Relaxed structures: P6/mmm YGa2(0001) on P21/m V2O5(001)

3 cells of YGa2(0001) on 2 of V2O5(001), with [01-10] along [010]; the film is strained by +0.0% and −1.6% in the plane and +1.0% along its normal. The learned potential PET-MAD placed the film on the substrate, for up to three pairs of terminations. DFT then relaxed up to 6 Å on each side of the interface, with the rest of the substrate held and the rest of the film rigid, and the same atoms of each slab alone.

The strained slab of P6/mmm YGa2(0001) alone (18 Ga and 9 Y atoms), relaxed in r2SCAN+rVV10:
27
Lattice="-7.0981 0 0 -3.549 -6.2482 0 0 0 23.04" pbc="T T F"
Y -8.014 -5.33 6.546
Y -4.465 -3.253 6.546
Y -0.912 -1.169 6.546
Ga -3.276 -5.334 8.432
Ga -6.825 -3.251 8.433
Ga -3.276 -1.168 8.423
Ga -5.654 -5.334 8.493
Ga -2.105 -3.251 8.493
Ga -5.653 -1.168 8.492
Y -8.014 -5.333 10.558
Y -4.465 -3.25 10.559
Y -0.916 -1.167 10.558
Ga -5.652 -5.332 12.588
Ga -3.276 -5.332 12.578
Ga -6.825 -3.25 12.578
Ga -2.103 -3.25 12.588
Ga -5.652 -1.167 12.588
Ga -3.276 -1.167 12.578
Y -8.013 -5.334 14.639
Y -4.464 -3.251 14.639
Y -0.915 -1.168 14.639
Ga -5.657 -5.335 16.484
Ga -3.279 -5.336 16.484
Ga -6.828 -3.253 16.484
Ga -2.108 -3.253 16.484
Ga -5.657 -1.17 16.484
Ga -3.279 -1.171 16.484
